Relaxed surfaces of HfIn2Br6 (Fm-3m)

Miller indices refer to the conventional cell with roughly a = 10.6 Å. A slab's termination, or an adsorbate's site, needn't be the most stable one. Unless it was free, the lattice is the bulk crystal's, which may come from another functional.

A (111) slab (18 Br, 3 Hf and 6 In atoms), relaxed in r2SCAN with the first 9 atoms held:
27
Lattice="7.4608 0 0 -3.7304 6.4612 0 0 0 30.2293" pbc="T T F"
In 0 0 13.592
Br -1.842 3.244 13.611
Br 1.842 3.244 13.611
Br 0 6.434 13.611
Hf 0 4.307 15.115
Br 0 2.181 16.618
In 3.73 2.154 16.638
Br -1.842 5.371 16.618
Br 1.842 5.371 16.618
Br 0 2.161 7.482
Br -1.859 5.381 7.482
Br 1.859 5.381 7.482
In 3.73 2.154 8.187
Hf 0 0 8.861
In 0 4.307 10.3
Br 1.82 1.051 10.487
Br 5.641 1.051 10.487
Br 3.73 4.36 10.487
Br 1.91 1.103 19.742
Br 5.55 1.103 19.742
Br 3.73 4.255 19.742
In 0 4.307 19.929
Hf 3.73 2.154 21.368
In 0 0 22.042
Br -1.859 3.234 22.747
Br 1.859 3.234 22.747
Br 0 6.454 22.747

A (331) slab (30 Br, 5 Hf and 10 In atoms), relaxed in r2SCAN with the first 19 atoms held:
45
Lattice="7.4608 0 0 3.7304 16.2604 0 0 0 28.2673" pbc="T T F"
Hf 3.73 7.702 11.713
In 7.461 5.135 12.318
Br 3.73 5.167 12.311
Br 5.619 13.27 12.341
Br 9.302 13.27 12.341
In 0 0 13.529
Br 1.889 8.125 13.506
Br 5.572 8.125 13.506
Br 7.461 16.228 13.536
Hf 7.461 13.693 14.134
In 3.73 11.126 14.739
Br 7.461 11.158 14.731
Br 1.842 3.001 14.762
Br 5.619 3.001 14.762
In 3.73 5.991 15.949
Br 5.619 14.115 15.926
Br 9.302 14.115 15.926
Br 7.461 5.958 15.957
Hf 7.461 3.423 16.554
Br 1.902 1.382 7.474
Br 5.558 1.382 7.474
Br 7.461 4.251 8.932
Hf 7.461 1.653 9.125
In 3.73 3.819 9.177
Br 3.73 15.441 9.857
Br 1.856 7.307 9.969
Br 5.605 7.307 9.969
In 7.461 15.807 10.348
Br 1.83 2.054 11.107
Br 5.63 2.054 11.107
Br 3.73 10.243 11.217
In 7.461 9.725 11.403
In 3.73 1.401 16.864
Br 7.461 0.882 17.051
Br 5.561 9.072 17.16
Br 9.361 9.072 17.16
In 7.461 11.579 17.919
Br 1.874 3.819 18.299
Br 5.586 3.819 18.299
Br 3.73 11.945 18.41
In 7.461 7.306 19.091
Hf 3.73 9.472 19.142
Br 3.73 6.875 19.335
Br 5.633 9.744 20.793
Br 9.289 9.744 20.793

A (110) slab (18 Br, 3 Hf and 6 In atoms), relaxed in r2SCAN with the first 13 atoms held:
27
Lattice="7.4608 0 0 0 10.5511 0 0 0 26.1439" pbc="T T F"
Br 1.842 0 11.183
Br 5.619 0 11.183
Br 1.889 5.276 11.23
Br 5.572 5.276 11.23
In 0 2.638 13.072
Br 3.73 2.671 13.072
Hf 3.73 5.276 13.072
In 0 7.913 13.072
Br 3.73 7.88 13.072
Br 1.889 5.276 14.914
Br 5.572 5.276 14.914
Br 1.842 0 14.961
Br 5.619 0 14.961
Br 1.905 0 7.493
Br 5.556 0 7.493
Hf 0 0 9.161
Br 0 2.574 9.437
Br 0 7.977 9.437
In 3.73 2.2 9.775
In 3.73 8.351 9.775
In 3.73 2.2 16.369
In 3.73 8.351 16.369
Br 0 2.574 16.707
Br 0 7.977 16.707
Hf 0 0 16.982
Br 1.905 0 18.651
Br 5.556 0 18.651

A (210) slab (30 Br, 5 Hf and 10 In atoms), relaxed in r2SCAN with the first 23 atoms held:
45
Lattice="10.5511 0 0 -5.2756 11.7965 0 0 0 29.0961" pbc="T T F"
Br 2.671 4.719 12.189
Hf 5.276 4.719 12.189
Br 7.88 4.719 12.189
Br 0 10.602 12.219
Br 5.276 10.632 12.159
In 2.638 1.18 13.368
In 7.913 1.18 13.368
Br 5.276 7.048 13.353
Br 0 7.108 13.383
Br 5.276 3.554 14.518
Br -2.604 9.437 14.548
Hf 0 9.437 14.548
Br 2.604 9.437 14.548
Br 0 3.524 14.578
Br 0 0.03 15.743
In -2.638 5.898 15.728
In 2.638 5.898 15.728
Br 0 11.767 15.713
Hf 0 2.359 16.907
Br 2.604 2.359 16.907
Br 7.947 2.359 16.907
Br 5.276 8.243 16.937
Br 0 8.273 16.877
Br -0.053 1.209 7.445
Br 5.287 9.389 8.744
In 7.888 3.077 9.342
Hf 0.011 0.013 9.639
Br 2.658 11.723 9.84
Br 5.325 5.863 9.872
Br -2.696 11.761 9.912
Br -0.118 2.258 11.028
Br 5.348 2.339 11.082
In -3.068 8.735 11.104
In 3.055 8.41 11.435
In -3.055 10.464 17.661
Br -0.073 4.738 18.014
In 3.068 10.139 17.992
Br 5.394 4.82 18.068
Br -0.05 1.215 19.224
Br 2.696 7.113 19.184
Br -2.658 7.151 19.256
Hf 5.265 7.065 19.457
In 7.939 4.001 19.754
Br 5.264 9.485 20.352
Br 5.329 5.869 21.651
